Relaxed structures from a DFT study of CH3I adsorbed on Co(0001)

They can include metastable forms and reference structures, such as a clean host or a free molecule. Learned potentials proposed many of the starting structures, and made any amorphous part.

A slab (CCo64H3I, net moment 103.7 μB), relaxed in rev-vdW-DF2 with the first 32 atoms held:
69
Lattice="9.913 0 0 -4.9565 8.5849 0 0 0 22.5" pbc="T T F"
Co 0 1.431 6
Co 2.478 1.431 6
Co 4.957 1.431 6
Co 7.435 1.431 6
Co -1.239 3.577 6
Co 1.239 3.577 6
Co 3.717 3.577 6
Co 6.196 3.577 6
Co -2.478 5.723 6
Co 0 5.723 6
Co 2.478 5.723 6
Co 4.957 5.723 6
Co -3.717 7.87 6
Co -1.239 7.87 6
Co 1.239 7.87 6
Co 3.717 7.87 6
Co 1.239 0.715 8.001
Co 3.717 0.715 8.001
Co 6.196 0.715 8.001
Co 8.674 0.715 8.001
Co 0 2.862 8.001
Co 2.478 2.862 8.001
Co 4.957 2.862 8.001
Co 7.435 2.862 8.001
Co -1.239 5.008 8.001
Co 1.239 5.008 8.001
Co 3.717 5.008 8.001
Co 6.196 5.008 8.001
Co -2.478 7.154 8.001
Co 0 7.154 8.001
Co 2.478 7.154 8.001
Co 4.957 7.154 8.001
Co 0.007 1.424 10.037
Co 2.486 1.427 10.038
Co 4.965 1.425 10.035
Co 7.445 1.427 10.04
Co -1.229 3.581 10.047
Co 1.249 3.571 10.038
Co 3.727 3.573 10.038
Co 6.206 3.57 10.034
Co 0.005 5.71 10.041
Co 2.487 5.72 10.035
Co 4.965 5.722 10.035
Co -3.701 7.861 10.05
Co -1.24 7.864 10.042
Co 1.249 7.866 10.034
Co 3.729 7.867 10.041
Co -2.463 5.722 10.062
Co 1.243 0.722 11.978
Co 3.728 0.724 11.97
Co 6.203 0.717 11.98
Co 8.682 0.714 11.984
Co 0.013 2.853 11.977
Co 2.486 2.86 11.982
Co 4.961 2.856 11.981
Co 7.433 2.851 11.977
Co -1.22 4.99 12.04
Co 1.259 5.002 11.971
Co 3.721 5.004 11.981
Co 6.167 4.985 11.961
Co 4.95 7.149 11.979
Co -2.481 7.17 12.04
Co 0.031 7.165 11.952
Co 2.488 7.151 11.981
I -1.969 6.014 14.34
H -0.27 8.035 15.044
H 0.62 6.452 15.093
C -0.274 7.001 15.4
H -0.491 6.912 16.469

A slab (CCo64H3I, net moment 103.7 μB), relaxed in rev-vdW-DF2 with the first 32 atoms held:
69
Lattice="9.913 0 0 -4.9565 8.5849 0 0 0 22.5" pbc="T T F"
Co 0 1.431 6
Co 2.478 1.431 6
Co 4.957 1.431 6
Co 7.435 1.431 6
Co -1.239 3.577 6
Co 1.239 3.577 6
Co 3.717 3.577 6
Co 6.196 3.577 6
Co -2.478 5.723 6
Co 0 5.723 6
Co 2.478 5.723 6
Co 4.957 5.723 6
Co -3.717 7.87 6
Co -1.239 7.87 6
Co 1.239 7.87 6
Co 3.717 7.87 6
Co 1.239 0.715 8.001
Co 3.717 0.715 8.001
Co 6.196 0.715 8.001
Co 8.674 0.715 8.001
Co 0 2.862 8.001
Co 2.478 2.862 8.001
Co 4.957 2.862 8.001
Co 7.435 2.862 8.001
Co -1.239 5.008 8.001
Co 1.239 5.008 8.001
Co 3.717 5.008 8.001
Co 6.196 5.008 8.001
Co -2.478 7.154 8.001
Co 0 7.154 8.001
Co 2.478 7.154 8.001
Co 4.957 7.154 8.001
Co 0.006 1.426 10.034
Co 2.489 1.427 10.033
Co 4.965 1.424 10.039
Co 7.443 1.424 10.04
Co -1.232 3.572 10.036
Co 1.248 3.573 10.037
Co 3.727 3.573 10.036
Co 6.204 3.57 10.034
Co -2.466 5.726 10.046
Co 0.011 5.718 10.037
Co 2.485 5.718 10.037
Co 4.963 5.727 10.047
Co -1.237 7.858 10.046
Co 1.249 7.867 10.036
Co 3.733 7.86 10.049
Co -3.708 7.854 10.058
Co 1.244 0.741 11.956
Co 3.73 0.724 11.972
Co 6.201 0.71 11.984
Co 8.672 0.725 11.975
Co 0.005 2.862 11.978
Co 2.486 2.862 11.978
Co 4.961 2.856 11.983
Co 7.441 2.856 11.983
Co -1.226 4.994 11.975
Co 1.245 5.003 11.98
Co 3.718 4.996 11.975
Co 6.202 4.968 11.96
Co 0.014 7.148 11.977
Co 2.476 7.149 11.977
Co -2.455 7.158 12.041
Co 4.945 7.16 12.04
I -3.702 7.007 14.338
H 0.453 0.951 14.992
H 2.261 0.834 15.14
C 1.297 0.385 15.396
H 1.194 0.156 16.461

A slab (CCo64H3I, net moment 103.7 μB), relaxed in rev-vdW-DF2 with the first 32 atoms held:
69
Lattice="9.913 0 0 -4.9565 8.5849 0 0 0 22.5" pbc="T T F"
Co 0 1.431 6
Co 2.478 1.431 6
Co 4.957 1.431 6
Co 7.435 1.431 6
Co -1.239 3.577 6
Co 1.239 3.577 6
Co 3.717 3.577 6
Co 6.196 3.577 6
Co -2.478 5.723 6
Co 0 5.723 6
Co 2.478 5.723 6
Co 4.957 5.723 6
Co -3.717 7.87 6
Co -1.239 7.87 6
Co 1.239 7.87 6
Co 3.717 7.87 6
Co 1.239 0.715 8.001
Co 3.717 0.715 8.001
Co 6.196 0.715 8.001
Co 8.674 0.715 8.001
Co 0 2.862 8.001
Co 2.478 2.862 8.001
Co 4.957 2.862 8.001
Co 7.435 2.862 8.001
Co -1.239 5.008 8.001
Co 1.239 5.008 8.001
Co 3.717 5.008 8.001
Co 6.196 5.008 8.001
Co -2.478 7.154 8.001
Co 0 7.154 8.001
Co 2.478 7.154 8.001
Co 4.957 7.154 8.001
Co 0.009 1.422 10.033
Co 2.487 1.426 10.037
Co 4.964 1.425 10.038
Co 7.442 1.435 10.047
Co 1.251 3.574 10.033
Co 3.728 3.574 10.037
Co 6.21 3.566 10.048
Co -2.462 5.716 10.047
Co 0 5.715 10.047
Co 2.486 5.72 10.039
Co 4.963 5.719 10.036
Co -3.709 7.862 10.037
Co -1.23 7.866 10.038
Co 1.249 7.864 10.036
Co 3.724 7.865 10.039
Co -1.239 3.577 10.058
Co 1.248 0.709 11.979
Co 3.723 0.713 11.98
Co 6.196 0.707 11.977
Co 8.687 0.699 11.973
Co 0.031 2.844 11.956
Co 7.439 2.841 12.04
Co 2.489 2.857 11.979
Co 4.951 2.858 11.976
Co -1.22 5.015 12.039
Co 1.26 5.004 11.973
Co 3.721 5.005 11.985
Co 6.17 5.023 11.961
Co -2.478 7.161 11.976
Co 0.008 7.158 11.977
Co 2.481 7.152 11.983
Co 4.96 7.152 11.985
I -1.97 4.006 14.342
H -0.232 2.013 15.035
H 0.627 3.613 15.092
C -0.257 3.045 15.396
H -0.478 3.125 16.465

A slab (CCo64H3I, net moment 103.7 μB), relaxed in rev-vdW-DF2 with the first 32 atoms held:
69
Lattice="9.913 0 0 -4.9565 8.5849 0 0 0 22.5" pbc="T T F"
Co 0 1.431 6
Co 2.478 1.431 6
Co 4.957 1.431 6
Co 7.435 1.431 6
Co -1.239 3.577 6
Co 1.239 3.577 6
Co 3.717 3.577 6
Co 6.196 3.577 6
Co -2.478 5.723 6
Co 0 5.723 6
Co 2.478 5.723 6
Co 4.957 5.723 6
Co -3.717 7.87 6
Co -1.239 7.87 6
Co 1.239 7.87 6
Co 3.717 7.87 6
Co 1.239 0.715 8.001
Co 3.717 0.715 8.001
Co 6.196 0.715 8.001
Co 8.674 0.715 8.001
Co 0 2.862 8.001
Co 2.478 2.862 8.001
Co 4.957 2.862 8.001
Co 7.435 2.862 8.001
Co -1.239 5.008 8.001
Co 1.239 5.008 8.001
Co 3.717 5.008 8.001
Co 6.196 5.008 8.001
Co -2.478 7.154 8.001
Co 0 7.154 8.001
Co 2.478 7.154 8.001
Co 4.957 7.154 8.001
Co 0.009 1.423 10.033
Co 2.489 1.435 10.047
Co 4.966 1.424 10.037
Co 7.443 1.425 10.037
Co -1.232 3.575 10.034
Co 3.721 3.566 10.046
Co 6.204 3.573 10.036
Co -2.468 5.72 10.04
Co 0.016 5.715 10.049
Co 2.479 5.716 10.047
Co 4.967 5.72 10.034
Co -3.708 7.866 10.039
Co -1.232 7.863 10.036
Co 1.247 7.866 10.038
Co 3.726 7.863 10.036
Co 1.257 3.577 10.058
Co 1.239 0.7 11.972
Co 3.729 0.706 11.977
Co 6.203 0.712 11.98
Co 8.677 0.709 11.978
Co -0.019 2.844 11.956
Co 2.487 2.84 12.041
Co 4.975 2.857 11.975
Co 7.437 2.857 11.978
Co -1.248 5.005 11.975
Co 1.229 5.015 12.04
Co 3.755 5.022 11.96
Co 6.204 5.005 11.983
Co -2.471 7.152 11.984
Co 0.004 7.159 11.977
Co 2.489 7.16 11.975
Co 4.964 7.153 11.983
I 1.995 3.994 14.337
H -0.594 3.396 14.982
H 0.431 1.904 15.146
C 0.323 2.963 15.394
H 0.462 3.176 16.459
